Relaxed structures: R-3c NaNO3(10-14) on P2/c InTaO4(110)

1 cell of NaNO3(10-14) on 1 of InTaO4(110), with [1-210] along [001]; the film is strained by +2.6% and −4.4% in the plane and +2.3% along its normal. The learned potential PET-MAD placed the film on the substrate, for up to three pairs of terminations. DFT then relaxed up to 6 Å on each side of the interface, with the rest of the substrate held and the rest of the film rigid, and the same atoms of each slab alone.

The interface (10 In, 14 N, 14 Na, 82 O and 10 Ta atoms), relaxed in r2SCAN+rVV10:
130
Lattice="5.1621 0 0 -0.1122 7.5374 0 0 0 53.76" pbc="T T F"
O 1.35 1.103 7.148
O 1.809 4.595 7.206
In 1.598 6.629 7.786
Ta 1.328 2.865 7.87
O 4.77 3.23 8.29
O 3.45 7.229 8.418
O 2.208 2.599 9.495
O 0.575 6.267 9.594
In 4.051 3.436 10.217
Ta 4.053 7.185 10.153
O 4.887 1.384 10.4
O 3.115 5.309 10.425
O 2.501 0.034 11.199
O 0.684 3.963 11.266
In 1.487 1.865 11.478
Ta 1.463 5.675 11.46
O 4.991 6.632 11.997
O 3.254 2.865 12.162
O 2.209 5.548 13.19
O 0.518 1.784 13.348
Ta 4.04 2.767 13.881
In 3.984 6.556 13.864
O 3.099 0.878 14.105
O 4.79 4.492 14.073
O 2.4 3.117 14.943
O 0.596 7.04 14.975
Ta 1.459 1.229 15.167
In 1.403 4.977 15.184
O 4.981 2.212 15.7
O 3.177 5.985 15.858
O 2.209 1.113 16.9
O 0.406 4.886 17.058
In 3.984 2.121 17.573
Ta 3.928 5.87 17.59
O 4.79 0.058 17.782
O 2.987 3.981 17.815
O 0.596 2.606 18.684
O 2.287 6.22 18.652
In 1.403 0.543 18.893
Ta 1.347 4.332 18.876
O 4.868 5.315 19.409
O 3.177 1.551 19.567
O 2.124 4.226 20.597
O 0.392 0.456 20.763
Ta 3.923 1.418 21.298
In 3.896 5.222 21.288
O 4.695 3.134 21.484
O 2.882 7.061 21.551
O 2.277 1.781 22.343
O 0.493 5.704 22.379
In 1.327 3.652 22.549
Ta 1.228 7.438 22.613
O 4.824 0.843 23.161
O 3.155 4.521 23.29
O 1.851 7.382 24.334
O 0.543 3.795 24.461
Ta 4.02 4.246 24.917
In 3.804 0.504 24.974
O 3.418 2.53 25.529
O 4.035 6.037 25.605
O 0.262 0.934 26.808
O 1.789 4.692 26.974
O 2.242 0.283 27.421
O 4.937 4.004 27.395
N 0.997 0.213 27.522
N 1.025 3.955 27.597
Na 3.519 2.224 27.776
Na 3.543 5.966 27.798
O 1.462 3.137 28.446
O 0.379 6.981 28.369
O 4.242 1.653 29.936
O 2.755 5.443 29.95
O 4.698 4.729 30.585
Na 0.844 6.641 30.645
N 3.565 0.919 30.689
O 2.317 0.969 30.654
Na 0.945 2.861 30.68
N 3.451 4.697 30.674
O 4.142 0.128 31.469
O 2.898 3.912 31.474
O 0.262 2.381 32.868
O 1.506 6.159 32.857
N 0.909 1.73 33.726
O 2.168 1.738 33.718
Na 3.468 3.63 33.727
N 0.87 5.522 33.721
O 4.775 5.518 33.722
Na 3.414 7.396 33.727
O 0.277 1.094 34.591
O 1.514 4.881 34.587
O 4.132 3.082 35.868
O 2.776 6.841 35.879
Na 0.933 0.553 36.738
O 2.239 2.441 36.733
N 3.497 2.445 36.732
Na 0.879 4.319 36.739
N 3.424 6.191 36.737
O 4.683 6.199 36.73
O 4.14 1.805 37.598
O 2.792 5.555 37.603
O 1.597 0.005 38.88
O 0.241 3.765 38.89
Na 3.506 1.242 39.75
N 0.888 3.114 39.748
O 2.148 3.122 39.741
Na 3.448 5.014 39.749
N 0.85 6.906 39.743
O 4.754 6.902 39.744
O 0.257 2.478 40.614
O 1.493 6.265 40.609
O 2.88 0.97 42.019
O 4.076 4.742 42.005
N 3.487 0.205 42.798
O 4.734 0.181 42.808
Na 0.921 2.059 42.822
O 2.234 3.958 42.825
N 3.481 3.976 42.793
Na 0.831 5.826 42.827
O 4.14 3.231 43.551
O 2.728 7.003 43.572
O 1.473 1.767 45.075
O 0.274 5.509 45.098
Na 3.478 2.781 45.766
Na 3.409 6.555 45.773
N 0.946 0.958 45.882
N 0.833 4.708 45.892
O 2.086 4.664 45.938
O 4.857 0.896 45.955
O 1.655 0.24 46.598
O 0.151 3.979 46.624

The strained slab of R-3c NaNO3(10-14) alone (14 N, 14 Na and 42 O atoms), relaxed in r2SCAN+rVV10:
70
Lattice="5.1621 0 0 -0.1122 7.5374 0 0 0 33.6" pbc="T T F"
O 0.204 0.866 6.948
O 1.624 4.67 6.929
O 2.176 0.224 7.584
O 4.84 3.994 7.6
N 0.924 0.153 7.662
N 0.933 3.94 7.652
Na 3.507 2.104 7.763
Na 3.455 5.878 7.766
O 1.482 3.127 8.443
O 0.293 6.875 8.469
O 4.2 1.639 9.962
O 2.782 5.407 9.979
O 2.302 0.926 10.723
N 3.551 0.899 10.736
Na 0.93 2.816 10.706
N 3.445 4.665 10.739
O 4.693 4.686 10.706
Na 0.846 6.584 10.712
O 4.156 0.13 11.516
O 2.852 3.896 11.529
O 0.27 2.381 12.928
O 1.514 6.159 12.918
N 0.917 1.73 13.786
O 2.176 1.738 13.779
Na 3.476 3.63 13.787
N 0.878 5.522 13.781
O 4.783 5.518 13.782
Na 3.422 7.396 13.788
O 1.522 4.881 14.647
O 0.285 1.094 14.652
O 4.141 3.082 15.929
O 2.785 6.841 15.939
Na 0.941 0.553 16.798
O 2.248 2.441 16.793
N 3.505 2.445 16.792
Na 0.887 4.319 16.799
N 3.432 6.191 16.797
O 4.691 6.199 16.79
O 4.149 1.805 17.658
O 2.8 5.555 17.663
O 1.605 0.005 18.94
O 0.249 3.765 18.951
Na 3.514 1.242 19.81
N 0.896 3.114 19.808
O 2.156 3.122 19.801
Na 3.456 5.014 19.809
N 0.858 6.906 19.803
O 4.762 6.902 19.805
O 0.265 2.478 20.674
O 1.501 6.265 20.669
O 2.888 0.97 22.079
O 4.084 4.742 22.066
N 3.495 0.205 22.859
O 4.742 0.181 22.869
Na 0.929 2.059 22.883
O 2.242 3.958 22.885
N 3.489 3.976 22.853
Na 0.839 5.826 22.888
O 4.148 3.231 23.611
O 2.736 7.003 23.632
O 1.481 1.767 25.136
O 0.282 5.509 25.158
Na 3.486 2.781 25.827
Na 3.418 6.555 25.834
N 0.954 0.958 25.942
O 4.865 0.896 26.015
N 0.841 4.708 25.953
O 2.094 4.664 25.999
O 1.664 0.24 26.659
O 0.16 3.979 26.685
